Relaxed structures from a DFT study of Ta(NH2)F2 adsorbed on N-terminated ε-TaN(10-11)

They can include metastable forms and reference structures, such as a clean host or a free molecule. Learned potentials proposed many of the starting structures, and made any amorphous part.

A slab (F2H2N49Ta49), relaxed in rev-vdW-DF2 with the first 56 atoms held:
102
Lattice="10.7408 0 0 0 10.4199 0 0 0 25" pbc="T T F"
N 3.712 1.023 6
N 9.083 3.628 6
N 3.712 6.233 6
N 9.083 8.838 6
Ta 5.541 0 6.553
Ta 0.17 2.605 6.553
Ta 5.541 5.21 6.553
Ta 0.17 7.815 6.553
Ta 2.224 0 6.961
N 7.594 0.559 6.961
Ta 7.594 2.605 6.961
N 2.224 3.164 6.961
Ta 2.224 5.21 6.961
N 7.594 5.769 6.961
Ta 7.594 7.815 6.961
N 2.224 8.374 6.961
Ta 9.648 0 7.369
Ta 4.277 2.605 7.369
Ta 9.648 5.21 7.369
Ta 4.277 7.815 7.369
N 0.735 1.023 7.922
N 6.106 3.628 7.922
N 0.735 6.233 7.922
N 6.106 8.838 7.922
N 5.292 1.023 8.447
N 10.662 3.628 8.447
N 5.292 6.233 8.447
N 10.662 8.838 8.447
Ta 7.12 0 9
Ta 1.75 2.605 9
Ta 7.12 5.21 9
Ta 1.75 7.815 9
Ta 3.803 0 9.408
N 9.174 0.559 9.408
Ta 9.174 2.605 9.408
N 3.803 3.164 9.408
Ta 3.803 5.21 9.408
N 9.174 5.769 9.408
Ta 9.174 7.815 9.408
N 3.803 8.374 9.408
Ta 0.486 0 9.816
Ta 5.857 2.605 9.816
Ta 0.486 5.21 9.816
Ta 5.857 7.815 9.816
N 2.315 1.023 10.369
N 7.685 3.628 10.369
N 2.315 6.233 10.369
N 7.685 8.838 10.369
N 6.872 1.023 10.894
N 1.501 3.628 10.894
N 6.872 6.233 10.894
N 1.501 8.838 10.894
Ta 8.7 0 11.447
Ta 3.33 2.605 11.447
Ta 8.7 5.21 11.447
Ta 3.33 7.815 11.447
Ta 5.399 5.184 11.849
N 5.379 8.362 11.846
N 0.006 0.557 11.86
Ta 0.021 2.595 11.856
N 5.385 3.144 11.858
N 0.013 5.767 11.859
Ta 0.027 7.806 11.861
Ta 5.381 10.405 11.856
Ta 7.44 2.609 12.262
Ta 2.073 5.213 12.264
Ta 7.432 7.809 12.257
Ta 2.057 10.416 12.29
N 3.886 1.01 12.817
N 9.272 3.629 12.79
N 3.917 6.219 12.785
N 9.267 8.838 12.792
N 3.059 3.62 13.316
N 8.423 6.222 13.326
N 3.058 8.807 13.337
N 8.393 1.004 13.38
Ta 10.273 0.005 13.905
Ta 4.987 2.591 13.932
Ta 10.334 5.219 13.941
Ta 4.979 7.801 13.92
Ta 1.516 2.679 14.258
N 6.991 3.196 14.323
Ta 6.887 5.213 14.27
N 1.655 5.774 14.337
Ta 1.549 7.791 14.309
N 6.996 8.351 14.333
Ta 6.846 10.37 14.251
N 1.587 0.638 14.408
Ta 9.035 2.683 14.62
Ta 3.731 5.241 14.596
Ta 9.073 7.838 14.585
Ta 3.715 10.368 14.678
N 5.415 0.963 15.135
N 0.016 3.598 15.162
N 5.384 6.172 15.163
N 10.717 8.801 15.312
N 9.945 1.015 15.976
Ta 1.18 10.075 16.229
H 10.44 1.742 16.521
H 9.261 0.553 16.587
F 3.134 0.162 16.7
F 0.873 9.867 18.105

A slab (F2H2N49Ta49), relaxed in rev-vdW-DF2 with the first 56 atoms held:
102
Lattice="10.7408 0 0 0 10.4199 0 0 0 25" pbc="T T F"
N 3.712 1.023 6
N 9.083 3.628 6
N 3.712 6.233 6
N 9.083 8.838 6
Ta 5.541 0 6.553
Ta 0.17 2.605 6.553
Ta 5.541 5.21 6.553
Ta 0.17 7.815 6.553
Ta 2.224 0 6.961
N 7.594 0.559 6.961
Ta 7.594 2.605 6.961
N 2.224 3.164 6.961
Ta 2.224 5.21 6.961
N 7.594 5.769 6.961
Ta 7.594 7.815 6.961
N 2.224 8.374 6.961
Ta 9.648 0 7.369
Ta 4.277 2.605 7.369
Ta 9.648 5.21 7.369
Ta 4.277 7.815 7.369
N 0.735 1.023 7.922
N 6.106 3.628 7.922
N 0.735 6.233 7.922
N 6.106 8.838 7.922
N 5.292 1.023 8.447
N 10.662 3.628 8.447
N 5.292 6.233 8.447
N 10.662 8.838 8.447
Ta 7.12 0 9
Ta 1.75 2.605 9
Ta 7.12 5.21 9
Ta 1.75 7.815 9
Ta 3.803 0 9.408
N 9.174 0.559 9.408
Ta 9.174 2.605 9.408
N 3.803 3.164 9.408
Ta 3.803 5.21 9.408
N 9.174 5.769 9.408
Ta 9.174 7.815 9.408
N 3.803 8.374 9.408
Ta 0.486 0 9.816
Ta 5.857 2.605 9.816
Ta 0.486 5.21 9.816
Ta 5.857 7.815 9.816
N 2.315 1.023 10.369
N 7.685 3.628 10.369
N 2.315 6.233 10.369
N 7.685 8.838 10.369
N 6.872 1.023 10.894
N 1.501 3.628 10.894
N 6.872 6.233 10.894
N 1.501 8.838 10.894
Ta 8.7 0 11.447
Ta 3.33 2.605 11.447
Ta 8.7 5.21 11.447
Ta 3.33 7.815 11.447
N 0.027 0.573 11.835
N 5.38 8.359 11.845
Ta 5.389 10.403 11.848
Ta 0.023 2.602 11.858
N 5.378 3.147 11.862
Ta 5.396 5.184 11.85
N 0.016 5.773 11.855
Ta 0.022 7.815 11.86
Ta 7.43 2.61 12.266
Ta 2.07 5.204 12.27
Ta 7.434 7.805 12.262
Ta 2.08 10.413 12.277
N 3.905 1.014 12.799
N 9.269 3.631 12.806
N 3.912 6.215 12.789
N 9.26 8.842 12.787
N 8.404 1.017 13.336
N 8.426 6.225 13.345
N 3.064 8.791 13.347
N 3.012 3.586 13.355
Ta 10.283 0.051 13.868
Ta 4.976 2.585 13.941
Ta 10.354 5.243 13.934
Ta 4.993 7.8 13.915
Ta 6.861 10.392 14.25
N 1.621 0.55 14.296
N 6.996 3.195 14.317
Ta 6.874 5.205 14.268
N 1.656 5.812 14.329
Ta 1.522 7.82 14.302
N 7.007 8.37 14.336
Ta 1.512 2.616 14.386
Ta 9.086 2.659 14.602
Ta 3.728 5.232 14.598
Ta 9.088 7.888 14.588
Ta 3.717 10.35 14.691
N 5.417 0.96 15.13
N 10.705 3.647 15.153
N 5.38 6.171 15.16
N -0.001 8.885 15.277
Ta 1.074 10.263 16.276
F 1.411 1.887 16.513
N 3.166 10.411 16.777
H 3.434 0.857 17.262
H 3.547 9.61 17.285
F 0.496 9.794 18.021

A slab (F2H2N49Ta49), relaxed in rev-vdW-DF2 with the first 56 atoms held:
102
Lattice="10.7408 0 0 0 10.4199 0 0 0 25" pbc="T T F"
N 3.712 1.023 6
N 9.083 3.628 6
N 3.712 6.233 6
N 9.083 8.838 6
Ta 5.541 0 6.553
Ta 0.17 2.605 6.553
Ta 5.541 5.21 6.553
Ta 0.17 7.815 6.553
Ta 2.224 0 6.961
N 7.594 0.559 6.961
Ta 7.594 2.605 6.961
N 2.224 3.164 6.961
Ta 2.224 5.21 6.961
N 7.594 5.769 6.961
Ta 7.594 7.815 6.961
N 2.224 8.374 6.961
Ta 9.648 0 7.369
Ta 4.277 2.605 7.369
Ta 9.648 5.21 7.369
Ta 4.277 7.815 7.369
N 0.735 1.023 7.922
N 6.106 3.628 7.922
N 0.735 6.233 7.922
N 6.106 8.838 7.922
N 5.292 1.023 8.447
N 10.662 3.628 8.447
N 5.292 6.233 8.447
N 10.662 8.838 8.447
Ta 7.12 0 9
Ta 1.75 2.605 9
Ta 7.12 5.21 9
Ta 1.75 7.815 9
Ta 3.803 0 9.408
N 9.174 0.559 9.408
Ta 9.174 2.605 9.408
N 3.803 3.164 9.408
Ta 3.803 5.21 9.408
N 9.174 5.769 9.408
Ta 9.174 7.815 9.408
N 3.803 8.374 9.408
Ta 0.486 0 9.816
Ta 5.857 2.605 9.816
Ta 0.486 5.21 9.816
Ta 5.857 7.815 9.816
N 2.315 1.023 10.369
N 7.685 3.628 10.369
N 2.315 6.233 10.369
N 7.685 8.838 10.369
N 6.872 1.023 10.894
N 1.501 3.628 10.894
N 6.872 6.233 10.894
N 1.501 8.838 10.894
Ta 8.7 0 11.447
Ta 3.33 2.605 11.447
Ta 8.7 5.21 11.447
Ta 3.33 7.815 11.447
Ta 5.387 0 11.849
N 0.011 5.752 11.843
Ta 0.021 7.794 11.847
N 5.396 8.391 11.836
N 0.005 0.541 11.862
Ta 0.025 2.579 11.85
N 5.386 3.169 11.855
Ta 5.393 5.211 11.861
Ta 2.057 0.005 12.265
Ta 7.44 2.597 12.273
Ta 2.066 5.2 12.261
Ta 7.45 7.809 12.273
N 3.895 1.027 12.803
N 9.282 3.611 12.789
N 3.891 6.241 12.789
N 9.28 8.819 12.804
N 3.059 3.623 13.346
N 8.438 6.188 13.345
N 3.034 8.834 13.335
N 8.378 0.975 13.361
Ta 4.983 2.638 13.938
Ta 10.364 5.198 13.911
Ta 4.915 7.873 13.877
Ta 10.344 10.404 13.943
Ta 1.496 7.785 14.249
N 1.622 0.592 14.318
Ta 1.504 2.603 14.266
N 7.027 3.209 14.331
Ta 6.894 5.219 14.295
N 1.637 5.764 14.335
N 6.997 8.367 14.284
Ta 6.889 0 14.427
Ta 3.705 0.062 14.599
Ta 9.099 2.626 14.597
Ta 3.719 5.291 14.588
Ta 9.104 7.756 14.675
N 0.051 8.773 15.131
N 5.306 1.053 15.167
N 0.009 3.568 15.155
N 5.375 6.292 15.28
Ta 6.492 7.66 16.258
N 6.821 9.793 16.593
F 8.57 7.921 16.672
H 6.103 10.36 17.046
H 7.705 9.916 17.099
F 6.135 7.024 18.01

A slab (F2H2N49Ta49), relaxed in rev-vdW-DF2 with the first 56 atoms held:
102
Lattice="10.7408 0 0 0 10.4199 0 0 0 25" pbc="T T F"
N 3.712 1.023 6
N 9.083 3.628 6
N 3.712 6.233 6
N 9.083 8.838 6
Ta 5.541 0 6.553
Ta 0.17 2.605 6.553
Ta 5.541 5.21 6.553
Ta 0.17 7.815 6.553
Ta 2.224 0 6.961
N 7.594 0.559 6.961
Ta 7.594 2.605 6.961
N 2.224 3.164 6.961
Ta 2.224 5.21 6.961
N 7.594 5.769 6.961
Ta 7.594 7.815 6.961
N 2.224 8.374 6.961
Ta 9.648 0 7.369
Ta 4.277 2.605 7.369
Ta 9.648 5.21 7.369
Ta 4.277 7.815 7.369
N 0.735 1.023 7.922
N 6.106 3.628 7.922
N 0.735 6.233 7.922
N 6.106 8.838 7.922
N 5.292 1.023 8.447
N 10.662 3.628 8.447
N 5.292 6.233 8.447
N 10.662 8.838 8.447
Ta 7.12 0 9
Ta 1.75 2.605 9
Ta 7.12 5.21 9
Ta 1.75 7.815 9
Ta 3.803 0 9.408
N 9.174 0.559 9.408
Ta 9.174 2.605 9.408
N 3.803 3.164 9.408
Ta 3.803 5.21 9.408
N 9.174 5.769 9.408
Ta 9.174 7.815 9.408
N 3.803 8.374 9.408
Ta 0.486 0 9.816
Ta 5.857 2.605 9.816
Ta 0.486 5.21 9.816
Ta 5.857 7.815 9.816
N 2.315 1.023 10.369
N 7.685 3.628 10.369
N 2.315 6.233 10.369
N 7.685 8.838 10.369
N 6.872 1.023 10.894
N 1.501 3.628 10.894
N 6.872 6.233 10.894
N 1.501 8.838 10.894
Ta 8.7 0 11.447
Ta 3.33 2.605 11.447
Ta 8.7 5.21 11.447
Ta 3.33 7.815 11.447
Ta 0.019 2.589 11.848
N 5.389 3.181 11.811
N 0.008 0.548 11.854
Ta 5.387 5.209 11.859
N 0.018 5.76 11.863
Ta 0.022 7.801 11.851
N 5.381 8.371 11.869
Ta 5.39 10.412 11.869
Ta 7.44 2.597 12.257
Ta 2.076 5.221 12.275
Ta 7.436 7.814 12.266
Ta 2.068 10.413 12.264
N 3.896 1.026 12.817
N 9.279 3.624 12.794
N 3.896 6.236 12.822
N 9.271 8.829 12.788
N 8.399 0.982 13.348
N 3.038 3.611 13.348
N 8.417 6.214 13.333
N 3.046 8.822 13.369
Ta 10.319 0.008 13.923
Ta 4.964 2.621 13.859
Ta 10.353 5.224 13.939
Ta 4.973 7.815 13.951
N 1.585 0.571 14.28
Ta 1.491 2.58 14.259
N 6.999 3.18 14.286
Ta 6.893 5.192 14.265
N 1.634 5.808 14.319
Ta 1.486 7.813 14.276
N 6.996 8.414 14.318
Ta 6.849 10.419 14.296
Ta 9.087 2.637 14.598
Ta 9.088 7.849 14.597
Ta 3.637 0.028 14.659
Ta 3.726 5.198 14.666
N 0.009 3.562 15.148
N 5.399 6.159 15.157
N 10.735 8.798 15.163
N 5.413 1.06 15.359
Ta 4.407 2.374 16.47
F 3.331 4.172 16.573
N 3.17 0.63 16.743
H 2.162 0.687 16.925
F 5.861 3.154 17.409
H 3.569 10.41 17.442

A slab (F2H2N49Ta49), relaxed in rev-vdW-DF2 with the first 56 atoms held:
102
Lattice="10.7408 0 0 0 10.4199 0 0 0 25" pbc="T T F"
N 3.712 1.023 6
N 9.083 3.628 6
N 3.712 6.233 6
N 9.083 8.838 6
Ta 5.541 0 6.553
Ta 0.17 2.605 6.553
Ta 5.541 5.21 6.553
Ta 0.17 7.815 6.553
Ta 2.224 0 6.961
N 7.594 0.559 6.961
Ta 7.594 2.605 6.961
N 2.224 3.164 6.961
Ta 2.224 5.21 6.961
N 7.594 5.769 6.961
Ta 7.594 7.815 6.961
N 2.224 8.374 6.961
Ta 9.648 0 7.369
Ta 4.277 2.605 7.369
Ta 9.648 5.21 7.369
Ta 4.277 7.815 7.369
N 0.735 1.023 7.922
N 6.106 3.628 7.922
N 0.735 6.233 7.922
N 6.106 8.838 7.922
N 5.292 1.023 8.447
N 10.662 3.628 8.447
N 5.292 6.233 8.447
N 10.662 8.838 8.447
Ta 7.12 0 9
Ta 1.75 2.605 9
Ta 7.12 5.21 9
Ta 1.75 7.815 9
Ta 3.803 0 9.408
N 9.174 0.559 9.408
Ta 9.174 2.605 9.408
N 3.803 3.164 9.408
Ta 3.803 5.21 9.408
N 9.174 5.769 9.408
Ta 9.174 7.815 9.408
N 3.803 8.374 9.408
Ta 0.486 0 9.816
Ta 5.857 2.605 9.816
Ta 0.486 5.21 9.816
Ta 5.857 7.815 9.816
N 2.315 1.023 10.369
N 7.685 3.628 10.369
N 2.315 6.233 10.369
N 7.685 8.838 10.369
N 6.872 1.023 10.894
N 1.501 3.628 10.894
N 6.872 6.233 10.894
N 1.501 8.838 10.894
Ta 8.7 0 11.447
Ta 3.33 2.605 11.447
Ta 8.7 5.21 11.447
Ta 3.33 7.815 11.447
N 0.01 0.544 11.845
Ta 0.018 2.588 11.848
N 5.397 3.178 11.835
Ta 5.393 0 11.86
Ta 5.393 5.207 11.858
N 0.007 5.752 11.862
Ta 0.026 7.789 11.85
N 5.386 8.378 11.855
Ta 7.45 2.598 12.277
Ta 2.06 5.215 12.266
Ta 7.44 7.809 12.271
Ta 2.064 10.41 12.262
N 3.889 1.026 12.788
N 9.275 3.619 12.798
N 3.898 6.236 12.806
N 9.282 8.82 12.789
N 8.435 0.976 13.347
N 3.034 3.622 13.336
N 3.056 8.83 13.345
N 8.382 6.191 13.355
Ta 4.913 2.656 13.867
Ta 10.347 5.19 13.941
Ta 4.983 7.848 13.934
Ta 10.363 10.405 13.914
Ta 1.491 2.577 14.25
Ta 6.893 0.005 14.301
N 1.636 0.555 14.336
N 6.991 3.155 14.296
N 1.626 5.799 14.317
Ta 1.504 7.81 14.268
N 7.026 8.417 14.329
Ta 6.882 5.221 14.386
Ta 3.717 0.073 14.588
Ta 3.716 5.264 14.602
Ta 9.098 7.837 14.598
Ta 9.087 2.535 14.691
N 0.046 3.564 15.13
N 5.335 6.252 15.153
N 0.009 8.776 15.16
N 5.37 1.07 15.277
Ta 6.446 2.447 16.276
F 6.784 4.491 16.512
N 8.538 2.592 16.778
H 8.912 1.787 17.287
H 8.805 3.455 17.268
F 5.866 1.979 18.021
